Relaxed structures: Fm-3m AgBr(110) on Pca21 HfO2(110)

3 cells of AgBr(110) on 2 of HfO2(110), with [1-1-2] along [1-10]; the film is strained by +3.0% and +1.3% in the plane and −2.9% along its normal. The learned potential PET-MAD placed the film on the substrate, for up to three pairs of terminations. DFT then relaxed up to 6 Å on each side of the interface, with the rest of the substrate held and the rest of the film rigid, and the same atoms of each slab alone.

The interface (33 Ag, 33 Br, 40 Hf and 80 O atoms), relaxed in r2SCAN+rVV10:
186
Lattice="0 7.2403 0 -10.0742 0 0 0 0 51.84" pbc="T T F"
O -8.86 3.314 6.624
O -3.823 3.314 6.624
O -6.673 0.472 6.656
O -1.636 0.472 6.656
O -6.254 3.242 6.8
O -1.217 3.242 6.8
Hf -5.096 1.577 7.101
Hf -0.059 1.577 7.101
Hf -10.042 4.904 7.068
Hf -5.005 4.904 7.068
O -9.226 6.813 7.147
O -4.189 6.813 7.147
O -6.809 5.319 7.959
O -1.772 5.319 7.959
Hf -7.547 3.36 8.377
Hf -2.51 3.36 8.377
Hf -7.533 7.155 8.4
Hf -2.496 7.155 8.4
O -8.802 1.675 8.726
O -3.765 1.675 8.726
O -6.259 1.631 8.835
O -1.222 1.631 8.835
O -9.323 4.509 8.828
O -4.286 4.509 8.828
O -6.851 3.944 10.248
O -1.814 3.944 10.248
O -8.816 6.786 10.201
O -3.778 6.786 10.201
O -6.296 6.698 10.342
O -1.259 6.698 10.342
Hf -10.053 1.244 10.514
Hf -5.016 1.244 10.514
Hf -5.059 5.037 10.661
Hf -0.022 5.037 10.661
O -9.371 3.073 11.11
O -4.334 3.073 11.11
O -6.862 1.577 11.554
O -1.824 1.577 11.554
Hf -7.553 6.875 12.06
Hf -2.515 6.875 12.06
Hf -7.553 3.377 12.188
Hf -2.515 3.377 12.188
O -8.813 5.201 12.334
O -3.776 5.201 12.334
O -9.38 0.687 12.409
O -4.343 0.687 12.409
O -6.295 5.086 12.444
O -1.258 5.086 12.444
O -8.813 3.036 13.849
O -3.776 3.036 13.849
O -6.862 0.195 13.884
O -1.824 0.195 13.884
O -6.295 2.921 13.959
O -1.258 2.921 13.959
Hf -10.071 4.745 14.105
Hf -5.034 4.745 14.105
Hf -10.071 1.247 14.233
Hf -5.034 1.247 14.233
O -9.38 6.545 14.739
O -4.343 6.545 14.739
O -6.862 5.05 15.171
O -1.824 5.05 15.171
Hf -7.553 3.107 15.678
Hf -2.515 3.107 15.678
Hf -7.553 6.85 15.805
Hf -2.515 6.85 15.805
O -8.813 1.434 15.951
O -3.776 1.434 15.951
O -9.38 4.16 16.026
O -4.343 4.16 16.026
O -6.295 1.319 16.061
O -1.258 1.319 16.061
O -6.862 3.668 17.502
O -1.824 3.668 17.502
O -8.813 6.509 17.466
O -3.776 6.509 17.466
O -6.295 6.394 17.577
O -1.258 6.394 17.577
Hf -10.071 0.978 17.722
Hf -5.034 0.978 17.722
Hf -10.071 4.721 17.85
Hf -5.034 4.721 17.85
O -9.379 2.775 18.341
O -4.346 2.78 18.349
O -6.865 1.276 18.791
O -1.816 1.285 18.8
Hf -7.57 6.563 19.273
Hf -2.522 6.561 19.268
Hf -7.549 3.096 19.395
Hf -2.51 3.096 19.415
O -8.817 4.898 19.571
O -3.786 4.915 19.564
O -9.385 0.384 19.657
O -4.331 0.41 19.657
O -6.3 4.803 19.703
O -1.264 4.785 19.704
O -8.807 2.71 21.057
O -3.76 2.783 21.076
O -6.831 7.093 21.11
O -1.808 7.082 21.098
O -1.272 2.639 21.22
O -6.309 2.655 21.155
Hf -5.041 4.443 21.418
Hf -5.052 1.003 21.48
Hf -0.03 0.951 21.497
Hf -0.004 4.433 21.477
O -9.342 6.25 21.982
O -4.352 6.262 21.988
O -6.767 4.747 22.624
O -1.764 4.783 22.622
Hf -7.657 2.798 22.807
Hf -2.541 2.793 22.896
Hf -7.569 6.648 22.92
Hf -2.578 6.648 22.922
O -3.755 1.161 23.04
O -8.811 1.104 23.102
O -9.272 3.844 23.235
O -1.312 0.975 23.293
O -6.355 1.071 23.291
O -4.274 3.813 23.269
Ag -10.066 0.898 25.2
Ag -5.142 1.267 25.217
Ag -5.02 4.064 25.248
Br -1.62 3.281 25.525
Br -7.406 5.931 25.586
Br -3.447 6.466 25.555
Br -7.817 2.327 26.246
Ag -9.499 4.409 27.046
Ag -2.987 1.643 27.118
Br -0.608 6.849 27.454
Ag -6.448 0.266 27.652
Br -4.709 3.798 27.787
Ag -7.029 2.879 28.854
Br -4.236 0.391 29.216
Br -0.886 3.13 29.248
Ag -2.606 5.35 29.153
Ag -9.225 0.82 29.32
Br -7.681 5.578 29.342
Br -7.626 1.849 31.264
Ag -2.588 1.849 31.264
Ag -9.305 4.262 31.264
Br -4.268 4.262 31.264
Ag -5.947 6.676 31.264
Br -0.909 6.676 31.264
Ag -9.305 0.642 33.233
Br -4.268 0.642 33.233
Ag -5.947 3.055 33.233
Br -0.909 3.055 33.233
Br -7.626 5.469 33.233
Ag -2.588 5.469 33.233
Br -7.626 1.849 35.203
Ag -2.588 1.849 35.203
Ag -9.305 4.262 35.203
Br -4.268 4.262 35.203
Ag -5.947 6.676 35.203
Br -0.909 6.676 35.203
Ag -9.305 0.642 37.173
Br -4.268 0.642 37.173
Ag -5.947 3.055 37.173
Br -0.909 3.055 37.173
Br -7.626 5.469 37.173
Ag -2.588 5.469 37.173
Br -7.626 1.849 39.142
Ag -2.588 1.849 39.142
Ag -9.305 4.262 39.142
Br -4.268 4.262 39.142
Ag -5.947 6.676 39.142
Br -0.909 6.676 39.142
Ag -9.301 0.638 41.053
Ag -5.943 3.052 41.053
Ag -2.585 5.465 41.053
Br -4.27 0.643 41.154
Br -0.912 3.057 41.154
Br -7.628 5.47 41.154
Br -7.631 1.862 43.029
Br -4.273 4.275 43.029
Br -0.915 6.689 43.029
Ag -2.604 1.861 43.304
Ag -9.32 4.275 43.304
Ag -5.962 6.688 43.304
Ag -9.299 0.639 44.789
Ag -5.941 3.052 44.789
Ag -2.583 5.465 44.789
Br -4.268 0.637 45.169
Br -0.91 3.051 45.169
Br -7.626 5.464 45.169

The strained slab of Fm-3m AgBr(110) alone (33 Ag and 33 Br atoms), relaxed in r2SCAN+rVV10:
66
Lattice="0 7.2403 0 -10.0742 0 0 0 0 33.6" pbc="T T F"
Br -0.841 2.721 6.578
Br -4.714 0.187 6.71
Br -8.254 5.674 6.665
Ag -9.47 0.637 7.166
Ag -2.393 0.827 7.661
Ag -6.439 6.279 8.601
Ag -5.027 1.636 8.846
Ag -1.896 3.565 8.825
Ag -9.118 4.316 8.832
Br -4.482 4.281 9.106
Br -7.854 1.911 9.159
Br -1.023 6.409 9.263
Ag -9.379 0.584 11.129
Br -7.644 5.517 11.058
Br -4.307 0.606 11.237
Br -0.899 2.964 11.231
Ag -6.071 3.08 11.205
Ag -2.752 5.446 11.195
Br -7.671 1.829 13.141
Ag -2.634 1.829 13.141
Ag -9.351 4.242 13.141
Br -4.314 4.242 13.141
Ag -5.992 6.656 13.141
Br -0.955 6.656 13.141
Ag -9.351 0.622 15.111
Br -4.314 0.622 15.111
Ag -5.992 3.036 15.111
Br -0.955 3.036 15.111
Br -7.671 5.449 15.111
Ag -2.634 5.449 15.111
Br -7.671 1.829 17.081
Ag -2.634 1.829 17.081
Ag -9.351 4.242 17.081
Br -4.314 4.242 17.081
Ag -5.992 6.656 17.081
Br -0.955 6.656 17.081
Ag -9.351 0.622 19.05
Br -4.314 0.622 19.05
Ag -5.992 3.036 19.05
Br -0.955 3.036 19.05
Br -7.671 5.449 19.05
Ag -2.634 5.449 19.05
Br -7.671 1.829 21.02
Ag -2.634 1.829 21.02
Ag -9.351 4.242 21.02
Br -4.314 4.242 21.02
Ag -5.992 6.656 21.02
Br -0.955 6.656 21.02
Ag -9.347 0.618 22.93
Ag -5.989 3.032 22.93
Ag -2.63 5.445 22.93
Br -4.316 0.624 23.032
Br -0.958 3.037 23.032
Br -7.674 5.45 23.032
Br -7.677 1.842 24.906
Br -4.319 4.255 24.906
Br -0.961 6.669 24.906
Ag -2.65 1.841 25.181
Ag -9.366 4.255 25.181
Ag -6.008 6.668 25.181
Ag -9.345 0.619 26.666
Ag -5.987 3.032 26.666
Ag -2.629 5.446 26.666
Br -4.314 0.617 27.046
Br -0.956 3.031 27.046
Br -7.672 5.444 27.046

The interface (33 Ag, 33 Br, 40 Hf and 80 O atoms), relaxed in r2SCAN+rVV10:
186
Lattice="0 7.2403 0 -10.0742 0 0 0 0 53.76" pbc="T T F"
O -7.279 5.448 7.218
O -2.242 5.448 7.218
Hf -7.733 3.586 7.984
Hf -2.696 3.586 7.984
O -8.729 1.646 8.105
O -6.272 1.599 8.103
O -3.692 1.646 8.105
O -1.235 1.599 8.103
Hf -7.48 7.216 8.152
Hf -2.443 7.216 8.152
O -9.501 4.338 8.264
O -4.464 4.338 8.264
O -8.838 6.777 9.605
O -3.801 6.777 9.605
Hf -10.068 1.331 9.728
Hf -5.031 1.331 9.728
O -6.934 4.017 9.69
O -1.897 4.017 9.69
O -6.289 6.713 9.759
O -1.252 6.713 9.759
Hf -10.07 5.002 10.045
Hf -5.033 5.002 10.045
O -9.409 3.06 10.566
O -4.372 3.06 10.566
O -6.886 1.602 10.922
O -1.849 1.602 10.922
Hf -7.582 6.926 11.504
Hf -2.545 6.926 11.504
Hf -7.568 3.368 11.635
Hf -2.531 3.368 11.635
O -9.385 0.696 11.811
O -4.348 0.696 11.811
O -8.808 5.207 11.758
O -3.771 5.207 11.758
O -6.296 5.075 11.86
O -1.259 5.075 11.86
O -6.862 0.195 13.308
O -1.824 0.195 13.308
O -8.813 3.036 13.273
O -3.776 3.036 13.273
O -6.295 2.921 13.383
O -1.258 2.921 13.383
Hf -10.071 4.745 13.528
Hf -5.034 4.745 13.528
Hf -10.071 1.247 13.656
Hf -5.034 1.247 13.656
O -9.38 6.545 14.162
O -4.343 6.545 14.162
O -6.862 5.05 14.595
O -1.824 5.05 14.595
Hf -7.553 3.107 15.101
Hf -2.515 3.107 15.101
Hf -7.553 6.85 15.228
Hf -2.515 6.85 15.228
O -8.813 1.434 15.374
O -3.776 1.434 15.374
O -9.38 4.16 15.449
O -4.343 4.16 15.449
O -6.295 1.319 15.485
O -1.258 1.319 15.485
O -6.862 3.668 16.925
O -1.824 3.668 16.925
O -8.813 6.509 16.89
O -3.776 6.509 16.89
O -6.295 6.394 17
O -1.258 6.394 17
Hf -10.071 0.978 17.146
Hf -5.034 0.978 17.146
Hf -10.071 4.721 17.273
Hf -5.034 4.721 17.273
O -9.38 2.778 17.779
O -4.343 2.778 17.779
O -6.862 1.283 18.212
O -1.824 1.283 18.212
Hf -7.553 6.581 18.718
Hf -2.515 6.581 18.718
Hf -7.553 3.083 18.846
Hf -2.515 3.083 18.846
O -8.813 4.907 18.991
O -3.776 4.907 18.991
O -9.38 0.393 19.066
O -4.343 0.393 19.066
O -6.295 4.792 19.102
O -1.258 4.792 19.102
O -8.81 2.73 20.519
O -3.777 2.735 20.489
O -6.293 2.612 20.625
O -1.248 2.613 20.609
O -6.893 7.141 20.563
O -1.824 7.156 20.556
Hf -5.042 4.446 20.736
Hf -0.007 4.448 20.741
Hf -10.071 0.933 20.889
Hf -5.048 0.931 20.869
O -9.41 6.231 21.448
O -4.397 6.231 21.407
O -6.921 4.737 21.769
O -1.864 4.751 21.756
Hf -2.52 2.832 22.338
Hf -7.525 2.824 22.385
Hf -7.535 6.498 22.545
Hf -2.528 6.527 22.542
O -3.777 1.121 22.573
O -4.366 3.843 22.64
O -8.798 1.108 22.669
O -9.434 3.806 22.684
O -6.302 1.035 22.759
O -1.268 1.097 22.793
O -1.179 6.158 24.044
O -6.842 3.458 24.143
O -1.949 3.531 24.126
O -6.235 6.092 24.145
O -8.816 6.146 24.241
O -3.77 6.247 24.186
Hf -10.033 0.588 24.275
Hf -4.991 0.595 24.253
Hf -5.064 4.311 24.412
Hf -0.164 4.347 24.361
O -4.432 2.368 25.01
O -9.771 2.46 25.122
Ag -7.692 5.582 26.125
Ag -2.6 2.446 26.309
Br -6.855 0.95 26.458
Ag -8.561 3.041 26.936
Br -0.694 7.029 26.87
Br -4.61 4.861 27.021
Ag -5.841 2.817 28.381
Br -1.058 3.257 28.357
Br -4.011 0.774 28.732
Br -7.764 5.044 28.688
Ag -2.526 5.62 28.713
Ag -9.355 0.884 28.791
Ag -5.792 6.596 30.429
Br -7.516 1.65 30.502
Ag -2.472 1.92 30.612
Ag -9.36 4.164 30.691
Br -4.278 4.249 30.665
Br -0.83 6.627 30.691
Ag -9.237 0.573 32.583
Br -4.2 0.573 32.583
Ag -5.879 2.986 32.583
Br -0.842 2.986 32.583
Br -7.558 5.4 32.583
Ag -2.521 5.4 32.583
Br -7.558 1.779 34.553
Ag -2.521 1.779 34.553
Ag -9.237 4.193 34.553
Br -4.2 4.193 34.553
Ag -5.879 6.606 34.553
Br -0.842 6.606 34.553
Ag -9.237 0.573 36.522
Br -4.2 0.573 36.522
Ag -5.879 2.986 36.522
Br -0.842 2.986 36.522
Br -7.558 5.4 36.522
Ag -2.521 5.4 36.522
Br -7.558 1.779 38.492
Ag -2.521 1.779 38.492
Ag -9.237 4.193 38.492
Br -4.2 4.193 38.492
Ag -5.879 6.606 38.492
Br -0.842 6.606 38.492
Ag -9.237 0.573 40.462
Br -4.2 0.573 40.462
Ag -5.879 2.986 40.462
Br -0.842 2.986 40.462
Br -7.558 5.4 40.462
Ag -2.521 5.4 40.462
Ag -2.517 1.776 42.372
Ag -9.233 4.189 42.372
Ag -5.875 6.603 42.372
Br -7.561 1.781 42.474
Br -4.203 4.194 42.474
Br -0.845 6.608 42.474
Br -4.205 0.586 44.348
Br -0.848 2.999 44.348
Br -7.564 5.413 44.348
Ag -9.253 0.585 44.623
Ag -5.895 2.999 44.623
Ag -2.537 5.412 44.623
Ag -2.516 1.776 46.108
Ag -9.232 4.189 46.108
Ag -5.874 6.603 46.108
Br -7.559 1.775 46.488
Br -4.201 4.188 46.488
Br -0.843 6.602 46.488
